Relaxed crystal structures

Ba5Pt2O9 (P321), relaxed in HSE06:
{"group": "P321", "cell": {"a": 10.179, "c": 8.898}, "sites": [["Ba", "1a", 0, 0, 0], ["Ba", "2d", "1/3", "2/3", 0.2463], ["Ba", "3e", 0.6326, 0, 0], ["Ba", "3f", 0.6712, 0, 0.5], ["Ba", "6g", 0.0327, 0.335, 0.7344], ["Pt", "2c", 0, 0, 0.3462], ["Pt", "2d", "1/3", "2/3", 0.591], ["Pt", "2d", "1/3", "2/3", 0.899], ["O", "3f", 0.1473, 0, 0.5], ["O", "6g", 0.0061, 0.8341, 0.2221], ["O", "6g", 0.1727, 0.6486, 0.7451], ["O", "6g", 0.1777, 0.4912, 0.0242], ["O", "6g", 0.1788, 0.4942, 0.4661]]}

BaAuO2 (C2/m), relaxed in HSE06:
{"group": "C2/m", "cell": {"a": 7.301, "b": 10.19, "c": 3.874, "beta": 90.24}, "sites": [["Ba", "4e", 0.25, 0.25, 0], ["Au", "2c", 0, 0, 0.5], ["Au", "2d", 0, 0.5, 0.5], ["O", "4h", 0, 0.1966, 0.5], ["O", "4i", 0.251, 0, 0.7239]]}

Ba4In6O13 (Iba2), relaxed in HSE06:
{"group": "Iba2", "cell": {"a": 11.872, "b": 20.965, "c": 5.816}, "sites": [["Ba", "8c", 0.1235, 0.3363, -0.0081], ["Ba", "8c", 0.1317, 0.1564, 0], ["In", "8c", 0.1064, 0.4524, 0.4954], ["In", "8c", 0.1239, 0.2474, 0.4934], ["In", "8c", 0.1281, 0.0366, 0.5609], ["O", "4a", 0, 0, 0.284], ["O", "8c", 0.0039, 0.24, 0.7509], ["O", "8c", 0.0774, 0.4548, 0.8607], ["O", "8c", 0.116, 0.3549, 0.4698], ["O", "8c", 0.1337, 0.1313, 0.4927], ["O", "8c", 0.219, 0.0351, 0.8951], ["O", "8c", 0.2489, 0.2466, 0.2411]]}

Ba4In6O13 (Iba2), relaxed in PBEsol:
{"group": "Iba2", "cell": {"a": 11.853, "b": 20.872, "c": 5.805}, "sites": [["Ba", "8c", 0.1222, 0.3354, -0.0081], ["Ba", "8c", 0.1347, 0.1563, -0.0006], ["In", "8c", 0.1058, 0.4521, 0.4944], ["In", "8c", 0.1239, 0.2455, 0.4932], ["In", "8c", 0.1286, 0.0371, 0.5557], ["O", "4a", 0, 0, 0.2827], ["O", "8c", 0.0045, 0.2387, 0.7521], ["O", "8c", 0.0779, 0.4538, 0.863], ["O", "8c", 0.1163, 0.3538, 0.47], ["O", "8c", 0.1373, 0.1325, 0.4858], ["O", "8c", 0.2188, 0.0362, 0.8915], ["O", "8c", 0.2491, 0.247, 0.2411]]}

Ba13Nb14O42 (P-1), relaxed in HSE06:
{"group": "P-1", "cell": {"a": 9.091, "b": 9.975, "c": 11.506, "alpha": 73.17, "beta": 71.57, "gamma": 89.97}, "sites": [["Ba", "1a", 0, 0, 0], ["Ba", "2i", 0.1407, 0.2814, 0.1484], ["Ba", "2i", 0.1414, 0.2823, 0.6403], ["Ba", "2i", 0.2847, 0.5716, 0.2863], ["Ba", "2i", 0.2863, 0.5722, 0.785], ["Ba", "2i", 0.4236, 0.8592, 0.4296], ["Ba", "2i", 0.4278, 0.8578, 0.9283], ["Nb", "1e", 0.5, 0.5, 0], ["Nb", "1h", 0.5, 0.5, 0.5], ["Nb", "2i", 0.0702, 0.647, 0.5707], ["Nb", "2i", 0.071, 0.6427, 0.0717], ["Nb", "2i", 0.2109, 0.9297, 0.2185], ["Nb", "2i", 0.2122, 0.9292, 0.7112], ["Nb", "2i", 0.3532, 0.2112, 0.359], ["Nb", "2i", 0.3571, 0.2137, 0.8572], ["O", "1c", 0, 0.5, 0], ["O", "1g", 0, 0.5, 0.5], ["O", "2i", 0.0001, 0.5, 0.2498], ["O", "2i", 0.0003, 0.9998, 0.7532], ["O", "2i", 0.1425, 0.7861, 0.143], ["O", "2i", 0.1431, 0.2854, 0.8927], ["O", "2i", 0.1428, 0.7853, 0.8928], ["O", "2i", 0.1454, 0.29, 0.3912], ["O", "2i", 0.1446, 0.7826, 0.3912], ["O", "2i", 0.1446, 0.7822, 0.645], ["O", "2i", 0.2855, 0.0716, 0.036], ["O", "2i", 0.2857, 0.0711, 0.7861], ["O", "2i", 0.2857, 0.5713, 0.0359], ["O", "2i", 0.2859, 0.5713, 0.5356], ["O", "2i", 0.2895, 0.0726, 0.2825], ["O", "2i", 0.2904, 0.0723, 0.5361], ["O", "2i", 0.4289, 0.3571, 0.1783], ["O", "2i", 0.429, 0.3575, 0.4285], ["O", "2i", 0.4284, 0.3568, 0.9285], ["O", "2i", 0.4286, 0.357, 0.6788], ["O", "2i", 0.4287, 0.8573, 0.6783], ["O", "2i", 0.4287, 0.8576, 0.1788]]}

SrAuO2 (C2/m), relaxed in HSE06:
{"group": "C2/m", "cell": {"a": 7.073, "b": 9.863, "c": 3.636, "beta": 89.93}, "sites": [["Sr", "4e", 0.25, 0.25, 0], ["Au", "2c", 0, 0, 0.5], ["Au", "2d", 0, 0.5, 0.5], ["O", "4h", 0, 0.2037, 0.5], ["O", "4i", 0.2496, 0, 0.7663]]}
